Relaxed structures from a DFT study of interstitial H in amorphous In-Ga-Zn oxide (In:Ga:Zn = 1:2:1)

They can include metastable forms and reference structures, such as a clean host or a free molecule. Learned potentials proposed many of the starting structures, and made any amorphous part.

A periodic cell (Ga36HIn18O99Zn18, charge +1), relaxed in HSE06:
172
Lattice="12.8074 0 0 0 12.8074 0 0 0 12.8074" pbc="T T T"
O 3.264 4.567 0.011
O 10.079 0.165 0.124
Ga 12.551 8.338 0.131
O 4.08 8.517 0.248
O 8.503 2.636 0.319
Ga 1.462 5.492 0.361
Zn 5.926 9.556 0.422
O 7.508 6.077 0.523
O 11.415 9.801 0.518
Ga 8.328 12.3 0.517
O 2.62 1.894 0.726
H 6.807 5.423 0.658
O 8.482 10.439 0.681
O 5.544 11.455 0.67
O 0.351 12.599 0.733
Ga 11.238 5.418 0.877
In 4.28 6.458 0.88
O 5.574 1.764 1.192
O 11.487 7.239 1.242
Zn 11.724 1.11 1.331
O 1.077 9.224 1.367
O 0.101 4.923 1.505
Ga 1.976 0.399 1.589
In 4.089 3.15 1.601
O 2.417 6.367 1.826
Ga 9.204 3.16 1.923
O 5.305 4.909 1.907
O 9.8 4.923 1.897
In 12.455 10.794 1.972
O 6.606 8.835 2.098
O 7.829 0.071 2.155
Zn 8.437 6.295 2.188
Ga 8.27 9.562 2.32
In 5.673 12.667 2.414
O 10.726 2.326 2.524
O 3.435 12.617 2.589
O 9.186 7.978 2.717
In 2.186 8.149 2.849
O 11.243 12.355 2.789
O 0.762 1.223 2.884
Ga 11.003 7.832 2.908
O 7.948 2.967 3.218
Zn 0.474 5.567 3.34
Zn 9.374 12.555 3.326
O 3.341 9.739 3.394
O 3.253 2.886 3.494
O 4.567 7.139 3.492
O 11.636 9.428 3.495
Ga 5.621 5.555 3.593
O 0.964 11.465 3.591
O 8.988 10.58 3.721
In 5.316 9.069 3.784
Ga 1.494 2.554 3.924
O 7.455 5.787 3.858
O 6.175 10.986 3.917
Ga 2.777 11.44 3.861
Ga 11.394 2.957 4.115
O 0.216 3.829 4.143
O 11.701 6.589 4.085
Ga 12.525 12.776 4.09
O 5.771 1.027 4.215
Ga 7.448 1.693 4.479
O 1.647 6.849 4.489
Zn 8.348 4.2 4.673
O 8.89 0.657 4.986
O 11.833 1.411 5.042
O 10.25 4.139 5.005
Ga 10.762 10.06 4.985
O 4.776 4.896 5.06
Zn 3.451 6.311 5.056
Ga 7.769 10.358 5.133
In 4.037 1.746 5.166
O 6.943 8.633 5.201
Zn 7.959 7.017 5.273
O 3.619 12.303 5.313
O 1.904 1.791 5.544
Ga 10.928 5.743 5.548
Zn 5.291 11.458 5.631
O 11.696 11.566 5.585
O 7.193 3.066 5.797
O 1.503 9.392 5.98
O 9.649 6.921 6.144
O 4.588 9.56 6.099
O 9.306 9.794 6.111
In 0.481 7.534 6.216
O 11.697 8.947 6.388
In 10.512 0.637 6.499
O 6.996 11.379 6.454
O 12.321 5.708 6.728
O 3.918 7.14 6.812
Ga 0.157 10.536 6.755
O 1.26 12.026 6.822
In 5.684 4.367 6.908
O 6.855 6.195 6.873
Ga 1.005 1.036 6.967
O 4.516 2.629 6.951
Ga 3.006 8.867 6.966
In 5.939 8.154 7.095
Ga 9.89 8.45 7.243
Zn 3.11 11.815 7.155
Zn 7.711 2.383 7.522
O 9.653 2.29 7.616
O 12.184 1.12 7.752
Ga 7.792 11.97 7.937
O 9.589 12.203 7.929
O 1.869 4.788 8.016
O 1.731 7.612 8.007
Zn 3.086 3.283 8.153
O 7.984 8.093 8.217
O 2.11 1.595 8.322
Ga 3.084 6.22 8.297
O 3.087 10.161 8.307
O 4.639 12.263 8.323
Ga 0.097 4.973 8.361
Ga 7.965 6.104 8.414
O 7.288 4.063 8.452
O 4.506 4.976 8.601
O 7.386 0.839 8.72
O 0.098 10.199 8.664
Zn 10.11 3.768 8.75
O 9.732 5.664 8.753
O 10.374 8.709 8.989
O 5.283 8.771 8.951
Zn 9.385 1.018 9.123
Ga 4.971 10.607 9.132
O 12.018 3.604 9.416
O 7.016 11.013 9.382
O 12.497 6.271 9.541
Ga 1.739 10.46 9.531
In 3.505 0.786 9.574
Zn 12.488 1.512 9.567
Ga 11.557 9.88 9.948
In 8.138 9.295 9.975
O 7.443 5.86 10.249
O 3.175 6.652 10.16
O 2.125 12.103 10.165
Zn 6.566 0.055 10.322
O 3.472 2.928 10.254
Ga 7.534 3.98 10.298
In 10.622 6.877 10.286
In 1.168 7.427 10.312
O 9.095 3.035 10.417
O 10.647 0.892 10.511
In 4.465 4.727 10.76
O 9.878 10.606 10.766
In 4.479 8.243 10.891
O 2.034 9.243 10.875
O 4.549 10.444 10.925
O 4.84 0.456 11.112
O 0.756 1.342 11.141
O 12.008 8.441 11.069
O 12.388 11.379 11.06
Ga 11.988 4.007 11.292
O 6.226 3.39 11.428
O 9.051 7.867 11.404
Ga 10.769 12.107 11.449
O 6.616 8.693 11.51
O 0.911 4.424 11.658
Ga 7.269 6.961 11.722
Ga 1.049 12.388 11.706
In 2.09 2.773 11.779
O 5.302 6.352 11.818
O 7.542 0.485 11.946
Ga 9.802 2.032 11.881
O 10.956 5.431 11.852
Ga 4.335 11.834 12.148
O 1.044 7.103 12.379
O 11.351 2.768 12.523
Zn 9.783 9.378 12.459
Ga 6.753 2.067 12.665
Zn 2.464 9.665 12.793
O 2.585 11.707 12.788

A periodic cell (Ga36HIn18O99Zn18, charge +1), relaxed in r2SCAN:
172
Lattice="12.8074 0 0 0 12.8074 0 0 0 12.8074" pbc="T T T"
Zn 2.567 9.674 0.032
Ga 12.626 8.327 0.137
O 10.039 0.131 0.224
O 4.219 8.6 0.202
O 8.465 2.694 0.323
Ga 1.648 5.455 0.296
Zn 5.985 9.588 0.412
O 11.561 9.855 0.433
O 6.243 11.529 0.486
Ga 8.184 12.2 0.63
O 2.596 1.852 0.714
O 7.025 6.593 0.712
In 4.811 6.437 0.846
O 0.325 12.637 0.795
Ga 11.285 5.47 0.881
O 8.743 10.386 0.866
O 5.581 1.67 1.13
O 11.393 7.312 1.227
Zn 11.617 1.047 1.349
O 1.165 9.156 1.365
O 0.196 5.055 1.494
Ga 1.98 0.401 1.642
In 4.107 3.082 1.578
O 2.791 6.314 1.57
O 9.766 4.982 1.829
Ga 9.214 3.191 1.922
O 5.279 4.742 2.046
Zn 8.263 6.229 2.047
In 12.484 10.742 2.021
O 6.572 8.991 2.184
O 7.877 0.15 2.272
Ga 8.288 9.527 2.427
In 5.704 12.637 2.391
O 3.473 12.478 2.516
O 10.723 2.325 2.571
In 2.406 7.992 2.71
O 11.274 12.351 2.848
Ga 10.956 7.775 2.955
O 9.096 7.87 2.965
O 0.874 1.133 3.068
O 7.974 3.015 3.229
Zn 0.442 5.539 3.357
O 3.352 9.695 3.39
Zn 9.422 12.565 3.366
O 3.268 2.792 3.509
O 11.547 9.409 3.487
O 4.6 7.105 3.591
O 0.957 11.371 3.63
Ga 5.586 5.456 3.684
O 8.99 10.598 3.82
O 7.414 5.785 3.859
In 5.311 9.098 3.879
Ga 2.781 11.391 3.876
Ga 1.522 2.565 4.021
O 6.14 11.073 4.016
O 0.191 3.8 4.144
O 11.704 6.566 4.133
O 5.776 1.078 4.192
Ga 11.381 2.899 4.192
Ga 12.549 12.711 4.175
Ga 7.472 1.702 4.426
O 1.667 6.778 4.384
Zn 8.329 4.268 4.686
Zn 8.188 7.256 4.868
O 8.915 0.696 5.03
Ga 10.668 10.057 4.985
O 10.228 4.102 5.055
O 4.68 4.755 5.131
Zn 3.425 6.256 5.074
O 11.919 1.388 5.181
In 4.084 1.75 5.205
O 6.986 8.685 5.218
Ga 7.733 10.457 5.224
O 3.563 12.365 5.318
Ga 10.898 5.714 5.6
O 11.59 11.564 5.61
O 1.956 2.055 5.766
O 7.137 3.105 5.755
Zn 5.213 11.491 5.755
O 1.493 9.379 5.944
O 9.624 6.939 6.104
In 0.467 7.52 6.124
O 4.605 9.548 6.088
O 9.273 9.839 6.207
O 11.677 8.941 6.366
In 10.451 0.584 6.605
O 6.939 11.406 6.569
O 1.163 12.059 6.578
O 12.338 5.677 6.72
Ga 0.126 10.507 6.706
O 3.894 7.133 6.77
Ga 0.848 1.051 6.863
In 5.696 4.382 6.947
O 6.87 6.161 6.88
Ga 3.01 8.895 6.937
In 5.98 8.072 7.05
O 4.593 2.451 7.195
Ga 9.839 8.433 7.263
Zn 2.979 12.079 7.253
Zn 7.826 2.49 7.408
O 9.699 2.318 7.677
O 12.157 1.038 7.855
O 1.848 4.705 8.01
O 1.712 7.607 7.967
Zn 2.932 3.151 8.134
Ga 7.578 12.118 8.091
O 4.757 12.246 8.116
O 9.381 12.355 8.109
O 2.252 1.193 8.225
O 7.99 8.074 8.234
O 3.045 10.276 8.227
Ga 3.054 6.204 8.25
Ga 0.073 4.944 8.368
Ga 7.984 6.082 8.407
O 7.303 4.079 8.48
O 4.499 5.008 8.545
O 7.096 1.075 8.623
O 0.086 10.232 8.642
O 9.785 5.678 8.691
Zn 10.148 3.8 8.801
O 5.195 8.759 8.86
O 10.37 8.713 9.003
Ga 4.997 10.6 8.963
H 2.011 0.767 9.077
In 5.008 1.347 9.075
Zn 9.137 1.169 9.278
O 12.031 3.565 9.467
O 12.495 6.249 9.534
Ga 1.722 10.426 9.501
O 6.973 11.03 9.499
Zn 12.247 1.467 9.674
O 3.604 2.849 10.025
In 8.206 9.296 9.976
Ga 11.545 9.891 9.953
O 3.123 6.612 10.112
O 2.099 12.102 10.162
Ga 7.563 3.993 10.336
O 7.628 5.855 10.328
In 10.634 6.846 10.311
In 1.167 7.429 10.291
O 9.098 2.989 10.425
O 10.542 0.842 10.559
In 4.441 4.737 10.689
In 4.467 8.264 10.834
O 2.17 9.233 10.842
O 9.846 10.547 10.819
O 4.629 10.583 10.806
O 4.876 0.496 10.989
O 12.078 8.452 11.039
O 12.299 11.439 11.009
O 0.746 1.347 11.083
O 6.195 3.288 11.313
Ga 3.608 12.039 11.281
Zn 6.347 11.96 11.282
Ga 12.06 3.921 11.375
O 6.654 8.763 11.424
O 9.117 7.841 11.475
Ga 10.647 12.063 11.524
O 5.316 6.4 11.589
In 2.265 2.658 11.652
O 1.004 4.308 11.683
Ga 7.29 7.007 11.766
Ga 0.883 12.416 11.757
O 7.684 0.498 11.894
O 11.024 5.382 11.86
Ga 9.745 1.96 11.958
O 1.033 7.04 12.353
Zn 9.867 9.294 12.543
Ga 6.755 2.012 12.597
O 11.332 2.691 12.569
O 3.413 4.373 12.641
O 2.491 11.692 12.703

A periodic cell (Ga36HIn18O99Zn18, charge +1), relaxed in HSE06:
172
Lattice="12.8074 0 0 0 12.8074 0 0 0 12.8074" pbc="T T T"
Zn 2.567 9.662 0.019
Ga 12.63 8.327 0.144
O 10.038 0.133 0.202
O 4.225 8.59 0.173
O 8.478 2.684 0.328
Ga 1.648 5.464 0.307
Zn 5.978 9.584 0.412
O 11.575 9.853 0.446
O 6.238 11.528 0.488
Ga 8.177 12.2 0.625
O 2.606 1.862 0.722
O 7.007 6.589 0.703
In 4.799 6.415 0.82
O 0.341 12.637 0.799
Ga 11.287 5.484 0.881
O 8.741 10.39 0.859
O 5.585 1.679 1.137
O 11.393 7.32 1.229
Zn 11.606 1.026 1.347
O 1.173 9.149 1.372
O 0.195 5.077 1.498
Ga 1.979 0.417 1.649
In 4.113 3.08 1.593
O 2.798 6.344 1.563
O 9.758 4.986 1.804
Ga 9.224 3.195 1.92
Zn 8.252 6.231 2.039
In 12.49 10.738 2.029
O 5.253 4.756 2.06
O 6.574 8.999 2.187
O 7.872 0.134 2.267
Ga 8.285 9.542 2.423
In 5.71 12.641 2.391
O 3.472 12.47 2.5
O 10.739 2.342 2.555
In 2.407 7.996 2.721
O 11.274 12.344 2.844
Ga 10.954 7.783 2.95
O 9.095 7.879 2.952
O 0.88 1.13 3.076
O 7.991 3.009 3.23
Zn 0.436 5.538 3.373
O 3.355 9.689 3.397
Zn 9.412 12.56 3.38
O 3.275 2.775 3.52
O 11.535 9.415 3.485
O 4.602 7.118 3.615
O 0.958 11.375 3.628
Ga 5.585 5.475 3.69
O 8.98 10.595 3.823
O 7.415 5.79 3.862
In 5.314 9.1 3.874
Ga 2.785 11.39 3.86
Ga 1.528 2.553 4.033
O 6.132 11.065 4.01
O 0.203 3.789 4.14
O 11.688 6.566 4.119
O 5.777 1.079 4.192
Ga 11.387 2.902 4.182
Ga 12.541 12.711 4.171
Ga 7.469 1.711 4.433
O 1.663 6.795 4.388
Zn 8.332 4.266 4.681
Zn 8.208 7.284 4.833
O 8.916 0.713 5.031
O 10.24 4.114 5.038
Ga 10.684 10.055 4.997
O 4.693 4.777 5.141
Zn 3.43 6.274 5.084
O 11.897 1.384 5.16
In 4.083 1.728 5.208
O 6.98 8.681 5.222
Ga 7.736 10.444 5.225
O 3.565 12.351 5.31
Ga 10.899 5.725 5.593
O 11.602 11.561 5.612
O 1.962 2.03 5.764
O 7.137 3.113 5.757
Zn 5.22 11.472 5.751
O 1.496 9.376 5.963
O 9.616 6.934 6.102
In 0.473 7.528 6.142
O 4.61 9.533 6.096
O 9.279 9.818 6.194
O 11.685 8.938 6.364
In 10.456 0.617 6.604
O 6.956 11.411 6.556
O 1.162 12.055 6.614
O 12.329 5.697 6.722
Ga 0.127 10.504 6.712
O 3.886 7.132 6.792
Ga 0.876 1.044 6.891
O 6.839 6.166 6.935
Ga 3.012 8.886 6.945
In 5.689 4.385 6.954
In 5.976 8.07 7.05
O 4.6 2.438 7.189
Zn 2.984 12.042 7.244
Ga 9.831 8.423 7.268
Zn 7.811 2.495 7.416
O 9.687 2.332 7.678
O 12.166 1.083 7.842
O 1.832 4.705 8.01
O 1.702 7.599 7.968
Ga 7.584 12.114 8.082
O 4.765 12.218 8.095
O 9.38 12.375 8.083
O 2.276 1.198 8.239
Zn 2.959 3.178 8.168
O 8 8.08 8.242
O 3.05 10.255 8.235
Ga 3.039 6.197 8.255
Ga 0.067 4.961 8.368
Ga 7.976 6.091 8.431
O 7.284 4.076 8.492
O 4.458 4.963 8.544
O 7.082 1.062 8.611
O 0.08 10.23 8.645
O 9.772 5.685 8.714
Zn 10.136 3.803 8.819
O 5.21 8.753 8.86
In 4.993 1.317 9.041
O 10.381 8.706 8.999
Ga 5.012 10.587 8.963
H 2.035 0.762 9.081
Zn 9.132 1.173 9.266
O 12.027 3.586 9.47
O 12.499 6.257 9.544
Ga 1.716 10.413 9.494
O 6.986 11.023 9.49
Zn 12.251 1.483 9.676
In 8.206 9.29 9.979
Ga 11.548 9.883 9.955
O 3.606 2.845 10.059
O 3.126 6.619 10.104
O 2.09 12.088 10.143
Ga 7.551 3.99 10.34
O 7.617 5.85 10.336
In 10.639 6.856 10.312
In 1.171 7.422 10.302
O 9.081 2.985 10.427
O 10.538 0.849 10.545
In 4.433 4.725 10.697
In 4.48 8.254 10.825
O 2.155 9.225 10.834
O 9.85 10.547 10.806
O 4.629 10.571 10.795
O 4.858 0.474 10.941
O 12.075 8.453 11.047
O 12.294 11.442 11.013
O 0.765 1.338 11.08
Ga 3.595 12.019 11.25
O 6.2 3.303 11.344
Zn 6.335 11.971 11.282
Ga 12.065 3.942 11.373
O 6.658 8.752 11.412
O 9.117 7.846 11.466
Ga 10.643 12.071 11.501
O 5.305 6.387 11.576
In 2.259 2.658 11.668
O 1.008 4.303 11.702
Ga 7.291 7.006 11.765
Ga 0.886 12.409 11.756
O 7.669 0.499 11.906
Ga 9.752 1.967 11.95
O 11.036 5.399 11.862
O 1.031 7.041 12.354
O 11.337 2.697 12.538
Zn 9.88 9.31 12.535
Ga 6.765 2.022 12.612
O 3.411 4.383 12.656
O 2.489 11.682 12.673

A periodic cell (Ga36HIn18O99Zn18, charge +1), relaxed in r2SCAN:
172
Lattice="12.8074 0 0 0 12.8074 0 0 0 12.8074" pbc="T T T"
O 2.575 11.685 -0.001
O 10.086 0.17 0.153
Ga 12.546 8.323 0.153
O 4.138 8.513 0.242
O 8.492 2.633 0.325
Ga 1.563 5.491 0.346
Zn 5.893 9.635 0.286
O 11.411 9.797 0.537
Ga 8.336 12.311 0.531
O 5.547 11.49 0.622
O 2.604 1.854 0.726
O 8.476 10.446 0.715
O 0.331 12.57 0.738
In 4.612 6.395 0.832
Ga 11.257 5.411 0.886
O 6.961 6.786 0.855
O 5.567 1.729 1.211
Zn 11.746 1.137 1.347
O 11.446 7.234 1.261
O 1.093 9.191 1.364
O 0.152 4.969 1.516
Ga 1.958 0.368 1.589
In 4.054 3.124 1.596
O 2.653 6.307 1.697
H 6.717 8.029 1.716
O 9.714 4.95 1.817
Ga 9.162 3.163 1.936
O 5.272 4.774 2.018
In 12.466 10.77 1.997
Zn 8.311 6.245 2.084
O 6.564 8.951 2.129
O 7.832 0.085 2.175
Ga 8.33 9.608 2.362
In 5.664 12.671 2.371
O 10.685 2.333 2.54
O 3.438 12.626 2.591
In 2.321 8.05 2.736
O 9.113 7.957 2.738
O 11.23 12.35 2.798
O 0.71 1.224 2.861
Ga 10.943 7.813 2.929
O 7.91 2.972 3.245
O 3.319 9.744 3.34
Zn 9.383 12.579 3.335
Zn 0.431 5.56 3.356
O 3.188 2.879 3.498
O 11.592 9.414 3.509
Ga 5.586 5.506 3.645
O 4.597 7.149 3.571
O 0.961 11.477 3.602
O 9 10.601 3.777
Ga 1.427 2.546 3.922
O 7.424 5.782 3.864
O 6.204 10.987 3.879
Ga 2.776 11.432 3.857
In 5.202 9.125 4.028
Ga 11.338 2.944 4.147
O 11.674 6.59 4.122
Ga 12.505 12.77 4.105
O 0.156 3.827 4.162
O 5.779 0.976 4.316
O 1.653 6.792 4.413
Ga 7.466 1.709 4.523
Zn 8.298 4.232 4.698
O 8.875 0.635 5.014
O 10.192 4.129 5.024
Ga 10.748 10.05 5.021
O 11.799 1.401 5.057
O 4.723 4.808 5.096
Zn 3.415 6.246 5.07
In 3.968 1.824 5.18
O 6.951 8.633 5.238
Ga 7.763 10.349 5.184
Zn 7.947 7.002 5.264
O 3.646 12.315 5.278
Zn 5.522 12.022 5.414
O 1.845 1.766 5.544
Ga 10.884 5.724 5.58
O 11.703 11.557 5.606
O 7.186 3.067 5.846
O 1.484 9.354 5.944
O 9.627 6.935 6.142
In 0.441 7.503 6.136
O 4.528 9.496 6.102
O 9.29 9.819 6.175
O 11.672 8.935 6.407
In 10.503 0.595 6.53
O 6.964 11.415 6.457
O 12.304 5.672 6.719
O 3.901 7.061 6.815
Ga 0.172 10.503 6.767
O 1.34 11.951 6.821
O 6.859 6.159 6.882
Ga 1.009 0.945 6.975
O 4.495 2.571 7.014
In 5.662 4.346 6.953
Ga 2.963 8.792 6.967
Zn 3.229 11.641 7.045
In 5.912 8.104 7.114
Ga 9.86 8.436 7.277
O 9.665 2.28 7.644
Zn 7.728 2.417 7.582
O 12.182 1.001 7.769
O 1.836 4.751 7.992
O 1.684 7.573 7.965
Ga 7.776 11.981 7.954
O 9.578 12.179 7.978
Zn 3.033 3.254 8.164
O 7.976 8.054 8.243
Ga 3.037 6.181 8.297
O 3.092 10.099 8.309
O 4.66 12.23 8.288
O 2.008 1.596 8.364
Ga 0.069 4.952 8.362
O 7.278 4.092 8.532
Ga 7.965 6.069 8.459
O 4.484 4.961 8.604
O 7.384 0.857 8.743
O 9.758 5.646 8.718
O 0.105 10.166 8.677
Zn 10.134 3.754 8.777
O 5.283 8.745 8.961
O 10.342 8.711 9.027
Ga 5.004 10.589 9.126
Zn 9.394 1.008 9.166
O 12.037 3.559 9.436
O 7.007 11.014 9.386
In 3.512 0.754 9.494
Zn 12.552 1.486 9.548
O 12.456 6.243 9.546
Ga 1.756 10.448 9.529
In 8.153 9.29 9.996
Ga 11.554 9.874 9.967
O 3.099 6.614 10.145
O 3.476 2.871 10.192
O 2.133 12.091 10.175
Zn 6.556 0.058 10.335
In 10.582 6.848 10.322
In 1.123 7.418 10.314
O 9.126 3.018 10.443
Ga 7.577 3.99 10.385
O 7.627 5.86 10.394
O 10.674 0.886 10.536
In 4.462 4.664 10.742
O 9.871 10.605 10.805
In 4.409 8.225 10.858
O 2.072 9.217 10.875
O 4.543 10.456 10.916
O 4.827 0.479 11.094
O 12.005 8.428 11.084
O 12.393 11.351 11.07
O 0.73 1.327 11.173
Ga 12.018 3.973 11.317
O 6.223 3.365 11.441
O 9.061 7.862 11.49
O 6.617 8.748 11.466
Ga 10.782 12.099 11.478
O 5.313 6.355 11.64
O 0.941 4.409 11.675
Ga 1.046 12.37 11.713
In 2.123 2.738 11.755
Ga 7.233 7.007 11.829
Ga 9.826 2.015 11.913
O 10.96 5.391 11.864
O 7.544 0.476 11.951
Ga 4.3 11.859 12.115
O 1.025 7.084 12.393
Zn 9.783 9.364 12.495
O 11.368 2.759 12.588
Ga 6.742 2.052 12.677
O 3.35 4.472 12.731
Zn 2.487 9.634 12.802

A periodic cell (Ga36HIn18O99Zn18, charge +1), relaxed in HSE06:
172
Lattice="12.8074 0 0 0 12.8074 0 0 0 12.8074" pbc="T T T"
O 10.083 0.169 0.134
Ga 12.548 8.326 0.156
O 4.14 8.498 0.216
O 8.499 2.62 0.323
Zn 5.875 9.625 0.284
Ga 1.563 5.501 0.356
O 11.426 9.803 0.538
Ga 8.339 12.311 0.526
O 5.53 11.484 0.619
O 2.605 1.865 0.736
O 8.487 10.45 0.715
O 0.341 12.57 0.745
In 4.608 6.383 0.815
O 6.953 6.777 0.843
Ga 11.257 5.431 0.884
O 5.568 1.738 1.21
O 11.442 7.249 1.26
Zn 11.733 1.114 1.355
O 1.096 9.185 1.373
O 0.148 4.997 1.52
Ga 1.957 0.378 1.592
In 4.059 3.125 1.605
O 2.662 6.336 1.686
H 6.71 8.032 1.716
O 9.707 4.955 1.789
Ga 9.176 3.169 1.924
O 5.247 4.79 2.033
In 12.469 10.766 2.001
Zn 8.304 6.252 2.086
O 6.561 8.946 2.121
O 7.823 0.069 2.167
Ga 8.318 9.612 2.357
In 5.661 12.669 2.353
O 10.703 2.353 2.527
O 3.437 12.609 2.574
O 9.111 7.966 2.718
In 2.316 8.052 2.743
O 11.228 12.342 2.798
O 0.72 1.215 2.874
Ga 10.934 7.822 2.925
O 7.932 2.966 3.236
Zn 9.369 12.56 3.347
Zn 0.42 5.56 3.373
O 3.311 9.732 3.358
O 3.198 2.856 3.502
O 11.574 9.421 3.507
O 4.603 7.163 3.597
O 0.961 11.473 3.598
Ga 5.585 5.523 3.651
O 8.975 10.594 3.778
Ga 2.778 11.43 3.847
Ga 1.437 2.533 3.933
O 7.424 5.784 3.874
O 6.186 10.976 3.863
In 5.193 9.13 4.044
Ga 11.349 2.943 4.14
O 11.656 6.592 4.111
Ga 12.503 12.763 4.102
O 0.17 3.815 4.157
O 5.782 0.98 4.304
O 1.648 6.809 4.415
Ga 7.467 1.716 4.516
Zn 8.309 4.224 4.686
O 8.881 0.655 5.01
O 11.791 1.394 5.044
O 10.208 4.137 5.01
Ga 10.769 10.042 5.039
O 4.733 4.831 5.105
Zn 3.421 6.268 5.08
In 3.971 1.816 5.182
Ga 7.769 10.331 5.193
Zn 7.932 6.998 5.29
O 6.94 8.633 5.254
O 3.654 12.308 5.269
Zn 5.54 12.032 5.383
O 1.854 1.754 5.548
Ga 10.887 5.732 5.575
O 11.718 11.55 5.612
O 7.189 3.071 5.838
O 1.484 9.353 5.965
O 4.523 9.479 6.113
O 9.622 6.922 6.155
In 0.449 7.509 6.15
O 9.301 9.8 6.167
O 11.679 8.924 6.407
O 6.975 11.422 6.441
In 10.51 0.62 6.529
O 12.304 5.686 6.718
O 3.899 7.058 6.839
Ga 0.182 10.509 6.774
O 1.351 11.951 6.843
O 6.846 6.171 6.909
Ga 1.027 0.941 6.987
O 4.502 2.591 6.988
In 5.659 4.356 6.954
Ga 2.959 8.783 6.986
Zn 3.242 11.623 7.035
In 5.899 8.103 7.122
Ga 9.866 8.426 7.28
O 9.668 2.291 7.644
Zn 7.731 2.427 7.578
O 12.195 1.022 7.76
Ga 7.773 11.981 7.946
O 9.57 12.198 7.946
O 1.835 4.749 8.002
O 1.679 7.564 7.96
Zn 3.051 3.256 8.178
Ga 3.034 6.174 8.308
O 7.98 8.057 8.254
O 3.089 10.09 8.318
O 4.651 12.219 8.3
O 2.044 1.591 8.356
Ga 0.074 4.97 8.362
O 7.274 4.097 8.529
Ga 7.964 6.081 8.475
O 4.472 4.939 8.62
O 7.382 0.852 8.733
O 9.75 5.654 8.743
O 0.097 10.177 8.678
Zn 10.132 3.761 8.793
O 5.285 8.748 8.96
O 10.354 8.704 9.022
Zn 9.387 1.007 9.149
Ga 4.998 10.584 9.133
O 12.039 3.58 9.439
O 7.017 11.006 9.376
In 3.5 0.735 9.506
Ga 1.749 10.447 9.526
Zn 12.533 1.498 9.554
O 12.466 6.253 9.553
In 8.148 9.283 9.997
Ga 11.555 9.869 9.968
O 3.1 6.638 10.139
O 3.471 2.86 10.219
O 2.127 12.084 10.174
Zn 6.557 0.056 10.329
In 10.591 6.859 10.322
In 1.127 7.418 10.326
O 9.115 3.018 10.441
Ga 7.571 3.99 10.379
O 7.612 5.855 10.397
O 10.661 0.886 10.524
In 4.464 4.642 10.753
O 9.874 10.604 10.792
In 4.427 8.212 10.852
O 2.037 9.222 10.874
O 4.538 10.436 10.917
O 4.819 0.454 11.08
O 11.998 8.429 11.089
O 12.387 11.361 11.068
O 0.747 1.323 11.164
Ga 12.025 3.992 11.317
O 6.229 3.357 11.439
O 9.06 7.869 11.474
O 6.617 8.736 11.457
Ga 10.776 12.102 11.46
O 5.303 6.338 11.633
O 0.946 4.402 11.698
Ga 1.044 12.367 11.714
In 2.117 2.736 11.77
Ga 7.234 7.003 11.828
Ga 9.83 2.022 11.902
O 10.975 5.409 11.863
O 7.53 0.47 11.958
Ga 4.291 11.845 12.108
O 1.018 7.084 12.393
Zn 9.793 9.373 12.488
O 11.37 2.763 12.558
Ga 6.749 2.052 12.68
O 3.353 4.472 12.744
Zn 2.484 9.622 12.791
O 2.57 11.678 12.792
